Relaxed surfaces of CaBiY3Si3O13 (P-3)

Miller indices refer to the conventional cell with roughly a = 9.4 Å, c = 6.8 Å. A slab's termination, or an adsorbate's site, needn't be the most stable one. Unless it was free, the lattice is the bulk crystal's, which may come from another functional.

A (0001) slab (4 Bi, 4 Ca, 52 O, 12 Si and 12 Y atoms), relaxed in r2SCAN:
84
Lattice="9.3855 0 0 -4.6928 8.1281 0 0 0 28.8862" pbc="T T F"
O 0.522 2.964 8.033
Ca 0 5.419 7.952
O -2.387 6.194 8.033
O 1.865 7.098 8.033
O 5.968 1.447 9.076
O 2.962 2.236 9.076
O 5.148 4.445 9.076
O 0 0 9.161
Si 1.591 3.146 9.23
Si -2.764 5.177 9.23
Si 1.173 7.933 9.23
Y -1.053 1.907 9.396
O -1.539 4.139 9.392
O 1.878 4.726 9.392
Y 3.567 6.263 9.396
O -0.339 7.392 9.392
Y -2.515 8.086 9.396
Bi 4.693 2.709 10.373
O 0.794 2.609 10.568
O -2.83 6.136 10.568
O 2.037 7.511 10.568
Bi 0 5.419 11.275
O 2.682 0.648 11.463
O 7.484 1.999 11.463
O 3.913 5.482 11.463
O 0 0 12.737
Si 3.603 0.191 12.722
O 5.049 0.895 12.697
Si 7.418 3.025 12.722
O 2.943 3.309 12.697
O 6.086 3.925 12.697
Si 3.057 4.912 12.722
Y 7.191 0.005 12.753
Y 1.102 1.898 12.753
O -0.582 3.915 12.76
O 1.593 5.667 12.76
Y 5.785 6.225 12.753
O -1.012 6.675 12.76
O 2.735 0.69 14.004
O 7.421 2.024 14.004
O 3.923 5.415 14.004
Ca 4.693 2.709 14.227
Ca 0 5.419 14.659
O 0.77 2.713 14.882
O -2.728 6.104 14.882
O 1.958 7.438 14.882
O 0 0 16.149
O 5.704 1.454 16.127
Y -1.092 1.903 16.133
O 3.099 2.461 16.127
O 5.275 4.213 16.127
Y 3.591 6.23 16.133
Y -2.498 8.123 16.133
Si 1.636 3.216 16.164
O -1.394 4.203 16.189
O 1.749 4.819 16.189
Si -2.726 5.103 16.164
O -0.356 7.233 16.189
Si 1.089 7.937 16.164
O 0.78 2.646 17.423
O -2.791 6.129 17.423
O 2.011 7.48 17.423
Bi 4.693 2.709 17.611
O 2.656 0.617 18.319
O 7.523 1.992 18.319
O 3.899 5.519 18.319
Bi 0 5.419 18.513
Y 7.207 0.042 19.49
O 5.032 0.737 19.494
Y 1.125 1.865 19.49
O 2.815 3.402 19.494
O 6.232 3.989 19.494
Y 5.745 6.221 19.49
O 0 0 19.725
Si 3.52 0.195 19.656
Si 7.457 2.951 19.656
Si 3.102 4.982 19.656
O -0.456 3.683 19.81
O 1.731 5.892 19.81
O -1.275 6.681 19.81
O 2.828 1.03 20.854
O 7.08 1.934 20.854
Ca 4.693 2.709 20.935
O 4.171 5.164 20.854

A (10-10) slab (4 Bi, 4 Ca, 52 O, 12 Si and 12 Y atoms), relaxed in r2SCAN with the first 42 atoms held:
84
Lattice="6.8593 0 0 0 9.3855 0 0 0 31.5746" pbc="T T F"
O 5.157 3.088 12.027
O 6.401 0.757 12.201
O 3.84 0.766 12.323
Ca 0.066 4.693 12.268
Bi 3.55 4.693 12.268
Si 1.707 7.426 12.575
Si 5.152 1.633 12.763
O 1.648 2.96 12.866
O 1.648 6.077 13.469
O 1.702 8.792 13.467
O 5.157 5.287 13.778
O 5.212 8.001 13.776
O 5.212 1.732 14.379
Si 1.707 3.06 14.482
Si 5.152 6.652 14.67
O 3.02 3.927 14.922
Bi 3.309 0 14.977
Ca 6.793 0 14.977
O 0.459 3.936 15.043
O 1.702 1.605 15.218
O 3.84 6.704 15.641
O 6.401 6.603 15.709
Y 5.161 3.612 15.778
Y 1.699 5.805 15.796
O 1.702 8.375 16.246
O 5.212 9.038 16.776
O 3.84 1.916 16.967
O 6.401 2.025 17.02
Si 5.152 1.101 17.498
Y 1.699 2.5 17.668
O 1.765 4.693 17.686
O 5.094 4.693 17.686
Y 5.161 6.886 17.705
Si 1.707 8.284 17.875
O 0.459 7.36 18.353
O 3.02 7.47 18.405
O 1.648 0.348 18.596
O 5.157 1.011 19.127
Y 5.161 3.58 19.576
Y 1.699 5.773 19.595
O 3.02 2.682 19.732
O 0.459 2.782 19.663
O 1.461 4.643 8.358
Y 3.815 8.718 8.379
O 5.052 4.376 8.521
O 3.546 6.648 8.817
O 6.049 7.003 8.847
Si 4.951 5.831 9.173
O 2.05 9 9.411
Y 1.345 6.738 9.479
O 4.999 0.397 9.631
Si 1.669 3.756 9.647
Y 5.172 2.616 9.744
O 2.956 2.788 10.042
O 0.482 2.702 10.112
O 1.696 4.963 10.799
O 5.091 5.62 10.833
Y 1.723 1.108 11.298
O 0.443 7.438 11.53
Y 5.169 8.27 11.505
O 3.082 7.344 11.697
O 5.179 7.735 20.268
Ca 0.059 9.355 20.315
O 6.388 5.394 20.373
Si 1.716 2.686 20.665
O 3.799 5.479 20.678
Bi 3.633 9.334 20.67
Si 5.21 6.315 21.019
O 1.401 7.549 21.078
O 1.623 1.319 21.519
O 1.765 3.99 21.645
O 5.288 0.786 21.846
O 5.122 3.401 21.948
O 5.258 6.205 22.637
Si 1.695 7.68 22.685
O 3.057 8.608 22.781
Si 5.204 2.018 22.9
Ca 0.033 4.64 22.899
Bi 3.494 4.757 22.883
O 1.798 6.161 23.294
O 0.65 8.593 23.509
Y 1.728 1.025 23.641
O 3.783 2.053 23.72
O 6.627 2.285 23.702

A (0001) slab (6 Bi, 6 Ca, 78 O, 18 Si and 18 Y atoms), relaxed in r2SCAN with the first 50 atoms held:
126
Lattice="9.3855 0 0 -4.6928 8.1281 0 0 0 35.7455" pbc="T T F"
O 2.667 0.666 13.984
O 7.475 1.977 13.984
O 3.936 5.485 13.984
Ca 4.693 2.709 14.377
Ca 0 5.419 14.509
O 0.757 2.643 14.902
O -2.782 6.151 14.902
O 2.025 7.462 14.902
Y 2.193 0.018 16.142
O 5.704 1.44 16.145
Y 8.273 1.89 16.142
O 3.088 2.469 16.145
Si 1.633 3.205 16.15
O -1.384 4.218 16.091
O 5.287 4.219 16.145
O 1.732 4.82 16.091
Si -2.734 5.112 16.15
Y 3.612 6.22 16.142
O -0.348 7.218 16.091
Si 1.101 7.94 16.15
O 0 0 16.208
O 0.766 2.764 17.463
O -2.682 6.083 17.463
O 1.916 7.409 17.463
Bi 4.693 2.709 17.752
Bi 0 5.419 17.993
O 2.777 0.719 18.283
O 7.375 2.045 18.283
O 3.927 5.364 18.283
O 0 0 19.537
Si 3.592 0.188 19.596
Y 1.08 1.908 19.604
Si 7.426 3.016 19.596
O -0.594 3.909 19.6
Si 3.06 4.923 19.596
O 1.605 5.66 19.6
Y -3.58 6.238 19.604
O -1.011 6.688 19.6
Y 2.5 8.11 19.604
O 5.041 0.91 19.655
O 2.96 3.308 19.655
O 6.077 3.91 19.655
O 2.667 0.666 20.844
O 7.475 1.977 20.844
O 3.936 5.485 20.844
Ca 4.693 2.709 21.236
Ca 0 5.419 21.369
O 0.757 2.643 21.761
O -2.782 6.151 21.761
O 2.025 7.462 21.761
Ca 0 5.419 7.918
O 0.521 2.951 8.023
O -2.398 6.201 8.023
O 1.876 7.104 8.023
O 5.955 1.443 9.075
O 2.965 2.249 9.075
O 5.158 4.436 9.075
O 0 0 9.167
Si 1.588 3.148 9.219
Si -2.761 5.179 9.219
Si 1.172 7.93 9.219
Y -1.058 1.906 9.398
O -1.522 4.151 9.373
O 1.859 4.734 9.373
Y 3.571 6.259 9.398
O -0.337 7.371 9.373
Y -2.513 8.091 9.398
Bi 4.693 2.709 10.391
O 0.792 2.619 10.562
O -2.82 6.133 10.562
O 2.028 7.504 10.562
Bi 0 5.419 11.225
O 2.734 0.687 11.444
O 7.424 2.025 11.444
O 3.92 5.417 11.444
O 0 0 12.654
Si 3.601 0.201 12.734
Si 7.411 3.018 12.734
O -0.578 3.902 12.733
Si 3.067 4.909 12.734
O 1.603 5.676 12.733
O -1.025 6.678 12.733
Y 7.192 0.002 12.752
O 5.05 0.886 12.785
Y 1.098 1.898 12.752
O 2.935 3.312 12.785
O 6.093 3.931 12.785
Y 5.788 6.228 12.752
O 5.717 1.45 23.013
Y -1.095 1.9 22.993
O 3.09 2.452 23.013
Si 1.626 3.219 23.012
O -1.4 4.198 22.96
O 5.271 4.226 23.013
O 1.758 4.817 22.96
Si -2.718 5.11 23.012
Y 3.594 6.23 22.993
O -0.357 7.242 22.96
Si 1.092 7.927 23.012
Y -2.5 8.126 22.993
O 0 0 23.092
O 0.773 2.712 24.302
O -2.731 6.103 24.302
O 1.958 7.441 24.302
Bi 4.693 2.709 24.521
O 2.664 0.624 25.184
O 7.513 1.996 25.184
O 3.901 5.509 25.184
Bi 0 5.419 25.354
Y 7.206 0.037 26.347
Y 1.122 1.869 26.347
Y 5.75 6.222 26.347
O 5.029 0.757 26.373
O 2.834 3.394 26.373
O 6.215 3.977 26.373
Si 3.52 0.198 26.527
Si 7.453 2.95 26.527
Si 3.104 4.98 26.527
O 0 0 26.578
O -0.465 3.693 26.671
O 1.727 5.879 26.671
O -1.262 6.685 26.671
O 2.816 1.024 27.723
O 7.091 1.927 27.723
O 4.171 5.177 27.723
Ca 4.693 2.709 27.827
